Relaxed surfaces of Te5Y4 (I4/m)

Miller indices refer to the conventional cell with roughly a = 9.7 Å, c = 6.1 Å. A slab's termination, or an adsorbate's site, needn't be the most stable one. Unless it was free, the lattice is the bulk crystal's, which may come from another functional.

A (001) slab (20 Te and 16 Y atoms), relaxed in r2SCAN:
36
Lattice="9.6752 0 0 0 9.6752 0 0 0 24.5308" pbc="T T F"
Te 0 0 7.227
Te 3.873 1.885 7.498
Te 7.791 3.873 7.498
Te 1.885 5.802 7.498
Te 5.802 7.791 7.498
Y 6.782 0.999 7.889
Y 0.999 2.893 7.889
Y 8.676 6.782 7.889
Y 2.893 8.676 7.889
Y 3.895 1.956 10.65
Y 7.719 3.895 10.65
Te 4.838 4.838 10.579
Y 1.956 5.78 10.65
Y 5.78 7.719 10.65
Te 6.858 0.933 10.812
Te 0.933 2.818 10.812
Te 8.742 6.858 10.812
Te 2.818 8.742 10.812
Te 3.904 2.02 13.719
Te 7.655 3.904 13.719
Te 2.02 5.771 13.719
Te 5.771 7.655 13.719
Y 6.794 0.943 13.881
Y 0.943 2.882 13.881
Y 8.733 6.794 13.881
Y 2.882 8.733 13.881
Te 0 0 13.952
Y 3.838 1.945 16.642
Y 7.731 3.838 16.642
Y 1.945 5.837 16.642
Y 5.837 7.731 16.642
Te 6.722 0.964 17.033
Te 0.964 2.953 17.033
Te 8.711 6.722 17.033
Te 2.953 8.711 17.033
Te 4.838 4.838 17.304

A (310) slab (20 Te and 16 Y atoms), relaxed in r2SCAN:
36
Lattice="6.1539 0 0 3.0769 15.2978 0 0 0 24.6022" pbc="T T F"
Te 3.077 0.013 7.295
Te 6.154 9.254 7.538
Te 3.077 12.195 7.484
Te 6.154 2.977 7.617
Te 3.077 6.091 7.61
Y 3.077 3.117 7.919
Y 3.077 9.067 7.928
Y 6.154 12.284 7.949
Y 3.077 15.26 7.983
Y 3.077 6.108 10.647
Te 6.154 6.11 10.691
Y 6.154 9.209 10.673
Y 3.077 12.227 10.669
Y 6.154 3.042 10.767
Te 3.077 2.978 10.864
Te 3.077 9.171 10.924
Te 6.154 12.344 10.86
Te 3.077 15.286 10.879
Te 3.077 0.007 13.678
Te 3.077 6.201 13.738
Te 6.154 9.19 13.723
Te 3.077 12.133 13.742
Y 6.154 6.136 13.835
Te 6.154 3.069 13.911
Y 6.154 12.249 13.934
Y 3.077 15.267 13.929
Y 3.077 3.071 13.955
Y 6.154 9.216 16.619
Y 3.077 0.111 16.674
Y 3.077 6.062 16.683
Y 3.077 12.192 16.653
Te 3.077 3.088 16.992
Te 6.154 6.201 16.985
Te 6.154 12.282 17.118
Te 3.077 15.222 17.064
Te 3.077 9.166 17.308

A (100) slab (15 Te and 12 Y atoms), relaxed in r2SCAN:
27
Lattice="6.1539 0 0 0 9.6752 0 0 0 28.9548" pbc="T T F"
Te 0 5.699 7.558
Y 3.077 5.561 8.058
Te 3.077 2.71 8.673
Y 0 2.924 8.971
Te 0 0.02 9.589
Y 0 6.831 10.513
Te 3.077 6.888 10.629
Y 3.077 3.89 11.613
Te 0 3.969 11.771
Y 0 0.949 12.477
Te 3.077 0.928 12.475
Te 0 7.705 13.523
Y 3.077 7.713 13.56
Te 3.077 4.838 14.477
Te 0 1.97 15.432
Y 3.077 1.963 15.395
Y 0 8.726 16.478
Te 3.077 8.747 16.479
Te 0 5.706 17.184
Y 3.077 5.785 17.342
Te 3.077 2.787 18.326
Y 0 2.845 18.442
Te 0 9.655 19.366
Y 0 6.751 19.984
Te 3.077 6.965 20.282
Y 3.077 4.114 20.897
Te 0 3.976 21.397

A (101) slab (15 Te and 12 Y atoms), relaxed in r2SCAN:
27
Lattice="7.5015 0 0 1.2621 7.3945 0 0 0 29.8724" pbc="T T F"
Te 7.446 4.063 7.577
Te 3.738 1.936 8.558
Y 6.408 6.651 8.598
Y 2.334 4.542 9.368
Te 0.208 0.105 9.558
Y 6.26 2.793 10.136
Te 4.948 5.48 10.842
Y 2.553 0.93 11.296
Te 1.173 3.66 11.91
Te 5.072 1.644 12.807
Y 3.74 4.398 13.445
Te 2.436 7.176 13.813
Y 7.481 2.521 14.494
Te 6.239 5.265 14.936
Y 3.736 0.614 15.378
Te 2.541 3.354 16.059
Y 1.237 6.132 16.427
Te 6.145 1.491 17.066
Te 3.804 6.869 17.963
Y 1.162 2.205 18.577
Te 7.531 5.049 19.03
Y 4.956 0.341 19.736
Te 3.508 3.03 20.314
Y 2.643 5.987 20.505
Te 7.479 1.199 21.314
Y 6.07 3.878 21.274
Te 5.032 6.466 22.295

A (110) slab (20 Te and 16 Y atoms), relaxed in r2SCAN:
36
Lattice="7.5015 0 0 2.4531 11.2248 0 0 0 28.9828" pbc="T T F"
Te 0.088 0.049 7.651
Te 1.211 3.999 8.925
Te 6.219 9.448 8.945
Y 2.335 1.051 9.129
Y 7.644 6.798 9.416
Y 8.73 10.697 10.2
Te 4.961 2.306 10.271
Te 2.659 7.91 10.269
Y 3.536 5.001 10.64
Y 7.487 3.408 11.796
Y 5.037 8.991 11.821
Te 1.2 0.553 11.866
Te 6.147 6.142 11.902
Y 8.802 7.319 13.059
Te 7.58 10.167 13.112
Y 3.768 1.695 13.159
Te 2.517 4.493 13.294
Te 6.226 2.797 14.488
Te 3.729 8.428 14.494
Te 7.438 6.732 15.689
Y 6.187 9.53 15.824
Te 2.374 1.057 15.871
Y 1.153 3.906 15.924
Te 3.808 5.083 17.081
Te 8.754 10.671 17.116
Y 4.917 2.234 17.162
Y 2.468 7.816 17.187
Y 6.419 6.224 18.343
Te 7.295 3.314 18.714
Te 4.994 8.918 18.712
Y 1.224 0.528 18.783
Y 2.311 4.427 19.567
Y 7.62 10.174 19.854
Te 3.735 1.777 20.038
Te 8.744 7.226 20.057
Te 9.867 11.175 21.331

A (110) slab (10 Te and 8 Y atoms), relaxed in r2SCAN with the first 7 atoms held:
18
Lattice="6.1539 0 0 3.0769 6.8414 0 0 0 27.6313" pbc="T T F"
Y 3.077 1.364 11.778
Te 6.154 1.351 11.815
Y 6.154 4.128 13.128
Te 3.077 4.165 13.14
Te 3.077 0 14.491
Te 6.154 2.676 15.843
Y 3.077 2.713 15.855
Te 6.154 0.038 7.637
Y 6.154 2.536 9.027
Te 3.077 2.696 8.995
Y 3.077 5.498 10.183
Te 6.154 5.431 10.324
Te 3.077 5.564 17.048
Y 6.154 5.456 17.221
Y 6.154 1.485 18.491
Te 3.077 1.249 18.741
Y 3.077 4.013 19.596
Te 6.154 4.117 20.119
